Relaxed structures: P63/mmc CuAlO2(11-20) on P3221 SiO2(10-10)

1 cell of CuAlO2(11-20) on 2 of SiO2(10-10), with [1-100] along [1-210]; the film is strained by −0.7% and −4.7% in the plane and +1.7% along its normal. The learned potential PET-MAD placed the film on the substrate, for up to three pairs of terminations. DFT then relaxed up to 6 Å on each side of the interface, with the rest of the substrate held and the rest of the film rigid, and the same atoms of each slab alone.

The interface (26 Al, 26 Cu, 112 O and 30 Si atoms), relaxed in r2SCAN+rVV10:
194
Lattice="4.874 0 0 0 10.7655 0 0 0 53.76" pbc="T T F"
O 4.473 4.505 7.102
O 4.473 9.888 7.102
Si 4.843 3.753 8.353
Si 4.843 9.136 8.353
O 4.135 2.419 8.895
O 4.135 7.802 8.895
O 1.075 4.196 9.449
O 1.075 9.578 9.449
O 2.128 1.178 10.039
O 2.128 6.56 10.039
Si 3.595 1.794 10.284
Si 3.595 7.177 10.284
Si 1.16 5.38 10.56
Si 1.16 10.763 10.56
O 4.555 0.599 10.791
O 4.555 5.982 10.791
O 3.562 2.972 11.387
O 3.562 8.355 11.387
O 1.696 4.76 11.944
O 1.696 10.143 11.944
Si 2.619 3.579 12.547
Si 2.619 8.961 12.547
O 1.676 2.396 13.111
O 1.676 7.778 13.111
O 3.544 4.193 13.712
O 3.544 9.575 13.712
O 4.529 1.19 14.28
O 4.529 6.573 14.28
Si 1.132 1.794 14.506
Si 1.132 7.177 14.506
Si 3.569 0 14.806
Si 3.569 5.383 14.806
O 2.092 0.604 15.032
O 2.092 5.987 15.032
O 1.107 2.984 15.601
O 1.107 8.367 15.601
O 4.112 4.779 16.198
O 4.112 10.161 16.198
Si 0.173 3.588 16.767
Si 0.173 8.971 16.767
O 4.112 2.398 17.335
O 4.112 7.781 17.335
O 1.107 4.193 17.933
O 1.107 9.575 17.933
O 2.092 1.19 18.501
O 2.092 6.573 18.501
Si 3.569 1.794 18.727
Si 3.569 7.177 18.727
Si 1.132 0 19.027
Si 1.132 5.383 19.027
O 4.529 0.604 19.253
O 4.529 5.987 19.253
O 3.544 2.984 19.821
O 3.544 8.367 19.821
O 1.675 4.779 20.419
O 1.675 10.161 20.419
Si 2.61 3.588 20.988
Si 2.61 8.971 20.988
O 1.675 2.398 21.556
O 1.675 7.781 21.556
O 3.544 4.193 22.154
O 3.544 9.575 22.154
O 4.529 1.19 22.722
O 4.529 6.573 22.722
Si 1.132 1.794 22.948
Si 1.132 7.177 22.948
Si 3.566 0.008 23.247
Si 3.571 5.378 23.241
O 2.08 0.589 23.462
O 2.101 5.997 23.482
O 1.189 3.014 24.023
O 1.027 8.313 24.1
O 4.102 4.708 24.605
O 4.132 10.213 24.647
Si 0.177 3.527 25.169
Si 0.041 8.926 25.227
O 4.221 2.197 25.588
O 3.754 7.849 25.61
O 0.939 4.186 26.449
O 1.019 9.45 26.436
O 2.205 1.089 26.786
O 1.438 6.683 26.868
Si 2.985 7.25 26.922
Si 3.697 1.728 27.045
O 3.784 5.841 27.188
Si 0.485 5.455 27.344
Si 1.248 10.706 27.436
O 4.586 0.466 27.688
O 3.932 2.97 27.995
O 3.042 8.351 28.045
O 1.989 10.546 28.948
O 0.347 5.177 29.01
Al 3.572 4.048 29.317
Al 3.549 9.489 29.273
O 0.288 8.78 29.435
O 1.962 3.339 29.509
Cu 0.314 6.993 29.542
Cu 1.951 1.56 29.564
O 2.819 5.309 30.59
O 4.322 10.691 30.628
Al 1.196 4.375 30.7
Cu 2.736 7.09 30.749
Al 1.056 9.736 30.712
Cu 4.417 1.7 30.799
O 4.452 3.502 30.808
O 2.685 8.894 30.792
O 1.896 0.006 32.101
O 0.361 5.39 32.096
Cu 1.95 1.794 32.178
O 1.988 3.589 32.234
Al 3.598 4.496 32.159
Cu 0.31 7.172 32.175
O 0.273 8.96 32.233
Al 3.532 9.876 32.157
O 4.358 0.061 33.588
Cu 4.383 1.845 33.611
O 4.398 3.633 33.629
Al 1.148 4.532 33.606
O 2.777 5.448 33.586
Cu 2.752 7.229 33.611
O 2.735 9.015 33.629
Al 1.112 9.917 33.608
O 1.943 0.077 35.054
Cu 1.945 1.858 35.052
O 1.941 3.64 35.053
Al 3.568 4.549 35.054
O 0.32 5.459 35.053
Cu 0.318 7.241 35.052
O 0.319 9.023 35.056
Al 3.567 9.933 35.055
O 4.38 0.077 36.496
Cu 4.382 1.858 36.493
O 4.378 3.64 36.495
Al 1.131 4.549 36.495
O 2.757 5.459 36.494
Cu 2.755 7.241 36.493
O 2.756 9.023 36.497
Al 1.13 9.933 36.496
O 1.943 0.077 37.937
Cu 1.945 1.858 37.934
O 1.941 3.64 37.936
Al 3.568 4.549 37.936
O 0.32 5.459 37.935
Cu 0.318 7.241 37.934
O 0.319 9.023 37.938
Al 3.567 9.933 37.937
O 4.38 0.077 39.378
Cu 4.382 1.858 39.376
O 4.378 3.64 39.377
Al 1.131 4.549 39.378
O 2.757 5.459 39.377
Cu 2.755 7.241 39.376
O 2.756 9.023 39.38
Al 1.13 9.933 39.379
O 1.943 0.077 40.82
Cu 1.945 1.858 40.817
O 1.941 3.64 40.819
Al 3.568 4.549 40.819
O 0.32 5.459 40.818
Cu 0.318 7.241 40.817
O 0.319 9.023 40.821
Al 3.567 9.933 40.82
Cu 4.387 1.858 42.248
O 4.381 3.641 42.249
O 2.754 5.457 42.249
Cu 2.752 7.241 42.247
O 2.753 9.024 42.25
O 4.382 0.075 42.25
Al 1.131 4.55 42.286
Al 1.13 9.933 42.287
O 1.949 0.071 43.727
Cu 1.952 1.857 43.702
O 1.948 3.643 43.724
Al 3.567 4.55 43.664
O 0.312 5.454 43.725
Cu 0.312 7.24 43.703
O 0.312 9.027 43.726
Al 3.567 9.932 43.664
O 4.422 0.088 45.111
Cu 4.409 1.855 45.081
O 4.422 3.623 45.107
O 2.713 5.471 45.111
Cu 2.725 7.239 45.08
O 2.713 9.007 45.108
Al 1.131 4.547 45.284
Al 1.129 9.929 45.285
Al 3.568 4.544 46.39
Al 3.568 9.928 46.391
O 2.102 0.04 46.686
Cu 2.128 1.85 46.655
O 2.103 3.661 46.677
O 0.161 5.424 46.683
Cu 0.138 7.234 46.653
O 0.16 9.045 46.679

The strained slab of P63/mmc CuAlO2(11-20) alone (26 Al, 26 Cu and 52 O atoms), relaxed in r2SCAN+rVV10:
104
Lattice="4.874 0 0 0 10.7655 0 0 0 30.72" pbc="T T F"
O 2.108 0.076 6.61
Cu 2.117 1.887 6.647
O 2.109 3.698 6.611
O 0.164 5.459 6.609
Cu 0.156 7.27 6.648
O 0.164 9.081 6.612
Al 3.573 4.579 6.903
Al 3.573 9.962 6.904
Al 1.136 4.58 8.009
Al 1.136 9.963 8.011
O 4.426 0.12 8.183
Cu 4.408 1.889 8.227
O 4.426 3.658 8.184
O 2.72 5.503 8.182
Cu 2.738 7.272 8.227
O 2.72 9.04 8.185
O 1.953 0.104 9.563
Cu 1.959 1.89 9.581
O 1.953 3.676 9.562
Al 3.573 4.581 9.628
O 0.32 5.487 9.561
Cu 0.314 7.272 9.581
O 0.319 9.058 9.564
Al 3.573 9.964 9.629
O 4.388 0.106 11.041
Cu 4.392 1.891 11.05
O 4.388 3.676 11.041
Al 1.136 4.582 11.01
O 2.759 5.489 11.04
O 2.758 9.058 11.042
Al 1.136 9.965 11.011
Cu 2.755 7.274 11.05
O 1.948 0.111 12.477
Cu 1.95 1.892 12.475
O 1.946 3.674 12.476
Al 3.574 4.583 12.477
O 0.325 5.493 12.476
Cu 0.323 7.275 12.475
O 0.324 9.057 12.479
Al 3.572 9.966 12.478
O 4.385 0.111 13.919
Cu 4.387 1.892 13.916
O 4.383 3.674 13.918
Al 1.137 4.583 13.918
O 2.762 5.493 13.917
Cu 2.76 7.275 13.916
O 2.761 9.057 13.92
Al 1.135 9.966 13.919
O 1.948 0.111 15.36
Cu 1.95 1.892 15.357
O 1.946 3.674 15.359
Al 3.574 4.583 15.359
O 0.325 5.493 15.358
Cu 0.323 7.275 15.357
O 0.324 9.057 15.361
Al 3.572 9.966 15.36
O 4.385 0.111 16.801
Cu 4.387 1.892 16.799
O 4.383 3.674 16.8
Al 1.137 4.583 16.801
O 2.762 5.493 16.8
Cu 2.76 7.275 16.799
O 2.761 9.057 16.803
Al 1.135 9.966 16.802
O 1.948 0.111 18.242
Cu 1.95 1.892 18.24
O 1.946 3.674 18.242
Al 3.574 4.583 18.242
O 0.325 5.493 18.241
Cu 0.323 7.275 18.24
O 0.324 9.057 18.244
Al 3.572 9.966 18.243
O 4.387 0.108 19.673
Cu 4.393 1.892 19.671
O 4.386 3.675 19.672
Al 1.136 4.584 19.709
O 2.759 5.491 19.672
Cu 2.758 7.274 19.67
O 2.758 9.058 19.673
Al 1.135 9.967 19.71
Cu 1.957 1.891 21.125
O 1.953 3.677 21.147
Al 3.572 4.583 21.087
O 0.318 5.487 21.148
Cu 0.317 7.274 21.126
O 0.317 9.06 21.149
Al 3.572 9.966 21.087
O 1.954 0.105 21.15
O 4.428 0.122 22.534
Cu 4.414 1.889 22.503
O 4.427 3.657 22.53
O 2.719 5.505 22.533
Cu 2.73 7.273 22.503
O 2.718 9.041 22.531
Al 1.136 4.581 22.707
Al 1.135 9.963 22.708
Al 3.574 4.578 23.813
Al 3.573 9.961 23.814
O 2.107 0.073 24.109
Cu 2.134 1.884 24.078
O 2.108 3.695 24.099
O 0.166 5.458 24.106
Cu 0.143 7.268 24.076
O 0.166 9.079 24.102

The interface (26 Al, 26 Cu, 112 O and 30 Si atoms), relaxed in r2SCAN+rVV10:
194
Lattice="4.874 0 0 0 10.7655 0 0 0 53.76" pbc="T T F"
O 0.984 3.945 7.414
O 0.984 9.328 7.414
O 2.753 0.761 7.653
O 2.753 6.143 7.653
Si 1.468 5.165 8.204
Si 1.468 10.547 8.204
Si 3.839 1.584 8.422
Si 3.839 6.967 8.422
O 0.406 1.032 8.51
O 0.406 6.415 8.51
O 3.558 2.802 9.366
O 3.558 8.185 9.366
O 1.97 4.863 9.768
O 1.97 10.246 9.768
Si 2.636 3.586 10.463
Si 2.636 8.969 10.463
O 1.626 2.47 11.038
O 1.626 7.852 11.038
O 3.572 4.16 11.65
O 3.572 9.543 11.65
O 4.532 1.18 12.173
O 4.532 6.563 12.173
Si 1.129 1.802 12.418
Si 1.129 7.185 12.418
Si 3.569 0 12.719
Si 3.569 5.383 12.719
O 2.092 0.604 12.944
O 2.092 5.987 12.944
O 1.107 2.984 13.513
O 1.107 8.367 13.513
O 4.112 4.779 14.111
O 4.112 10.161 14.111
Si 0.173 3.588 14.679
Si 0.173 8.971 14.679
O 4.112 2.398 15.247
O 4.112 7.781 15.247
O 1.107 4.193 15.845
O 1.107 9.575 15.845
O 2.092 1.19 16.414
O 2.092 6.573 16.414
Si 3.569 1.794 16.64
Si 3.569 7.177 16.64
Si 1.132 0 16.94
Si 1.132 5.383 16.94
O 4.529 0.604 17.166
O 4.529 5.987 17.166
O 3.544 2.984 17.734
O 3.544 8.367 17.734
O 1.675 4.779 18.332
O 1.675 10.161 18.332
Si 2.61 3.588 18.9
Si 2.61 8.971 18.9
O 1.675 2.398 19.468
O 1.675 7.781 19.468
O 3.544 4.193 20.066
O 3.544 9.575 20.066
O 4.529 1.19 20.635
O 4.529 6.573 20.635
Si 1.132 1.794 20.861
Si 1.132 7.177 20.861
Si 3.569 0 21.161
Si 3.569 5.383 21.161
O 2.092 0.604 21.387
O 2.092 5.987 21.387
O 1.107 2.984 21.955
O 1.107 8.367 21.955
O 4.124 4.788 22.55
O 4.149 10.189 22.55
Si 0.157 3.571 23.11
Si 0.18 8.981 23.132
O 4.079 2.442 23.728
O 4.055 7.836 23.678
O 1.1 4.121 24.287
O 1.099 9.527 24.344
O 2.062 1.197 24.6
O 1.997 6.528 24.597
Si 3.443 7.127 24.981
Si 3.507 1.756 25.068
Si 1.169 0.064 25.318
Si 1.061 5.4 25.257
O 4.527 0.583 25.535
O 4.439 5.949 25.478
O 3.212 8.127 26.21
O 3.24 2.831 26.268
O 2.054 10.462 26.645
O 1.657 4.881 26.67
Si 2.026 3.37 27.171
Si 2.293 8.951 27.226
O 0.787 2.374 27.309
O 0.781 8.483 27.412
O 3.264 8.932 28.649
O 2.173 3.628 28.827
Al 0.325 2.519 28.994
Al 0.18 8.076 28.985
Cu 3.533 10.711 29.026
O 3.672 1.694 29.115
Cu 1.932 5.377 29.196
O 1.64 7.081 29.261
O 4.474 3.684 30.291
O 1.228 1.872 30.419
Al 2.855 2.729 30.352
Cu 4.333 5.481 30.385
O 4.162 7.289 30.383
Al 2.534 8.099 30.401
O 0.944 9.094 30.362
Cu 1.103 0.093 30.467
Cu 3.522 0.14 31.833
Al 0.352 2.85 31.831
O 1.985 3.731 31.778
Al 0.17 8.22 31.847
O 3.413 9.118 31.784
O 3.613 1.931 31.877
Cu 1.882 5.519 31.855
O 1.785 7.311 31.927
Cu 1.072 0.186 33.291
O 1.118 1.97 33.292
Al 2.742 2.873 33.273
O 4.369 3.782 33.26
Cu 4.315 5.564 33.279
O 4.271 7.351 33.297
Al 2.65 8.261 33.289
O 1.02 9.171 33.274
Cu 3.511 0.194 34.726
O 3.506 1.975 34.728
Al 0.26 2.885 34.728
O 1.885 3.794 34.727
Cu 1.883 5.576 34.727
O 1.884 7.359 34.73
Al 0.259 8.268 34.729
O 3.509 9.178 34.729
Cu 1.074 0.194 36.168
O 1.069 1.975 36.169
Al 2.697 2.885 36.17
O 4.322 3.794 36.169
Cu 4.32 5.576 36.168
O 4.321 7.359 36.172
Al 2.696 8.268 36.171
O 1.072 9.178 36.17
Cu 3.511 0.194 37.609
O 3.506 1.975 37.611
Al 0.26 2.885 37.611
O 1.885 3.794 37.61
Cu 1.883 5.576 37.609
O 1.884 7.359 37.613
Al 0.259 8.268 37.612
O 3.509 9.178 37.611
Cu 1.074 0.194 39.05
O 1.069 1.975 39.052
Al 2.697 2.885 39.052
O 4.322 3.794 39.051
Cu 4.32 5.576 39.05
O 4.321 7.359 39.054
Al 2.696 8.268 39.053
O 1.072 9.178 39.053
Cu 3.511 0.194 40.492
O 3.506 1.975 40.493
Al 0.26 2.885 40.494
O 1.885 3.794 40.493
Cu 1.883 5.576 40.492
O 1.884 7.359 40.495
Al 0.259 8.268 40.495
O 3.509 9.178 40.494
Cu 1.079 0.193 41.922
O 1.073 1.977 41.924
O 4.319 3.792 41.923
Cu 4.318 5.576 41.922
O 4.318 7.36 41.925
O 1.074 9.176 41.925
Al 2.696 2.885 41.961
Al 2.695 8.269 41.962
Al 0.258 2.885 43.339
Al 0.259 8.268 43.339
Cu 3.518 0.192 43.377
O 3.514 1.978 43.398
O 1.878 3.789 43.4
Cu 1.877 5.575 43.378
O 1.877 7.362 43.401
O 3.515 9.172 43.402
Cu 1.1 0.191 44.755
O 1.113 1.959 44.782
O 4.279 3.806 44.785
Cu 4.291 5.574 44.755
O 4.279 7.343 44.783
O 1.114 9.189 44.786
Al 2.696 2.882 44.959
Al 2.695 8.265 44.96
Al 0.26 2.88 46.065
Al 0.259 8.263 46.066
Cu 3.694 0.186 46.329
Cu 1.703 5.57 46.328
O 3.669 1.997 46.351
O 1.727 3.759 46.358
O 1.726 7.38 46.353
O 3.667 9.141 46.36
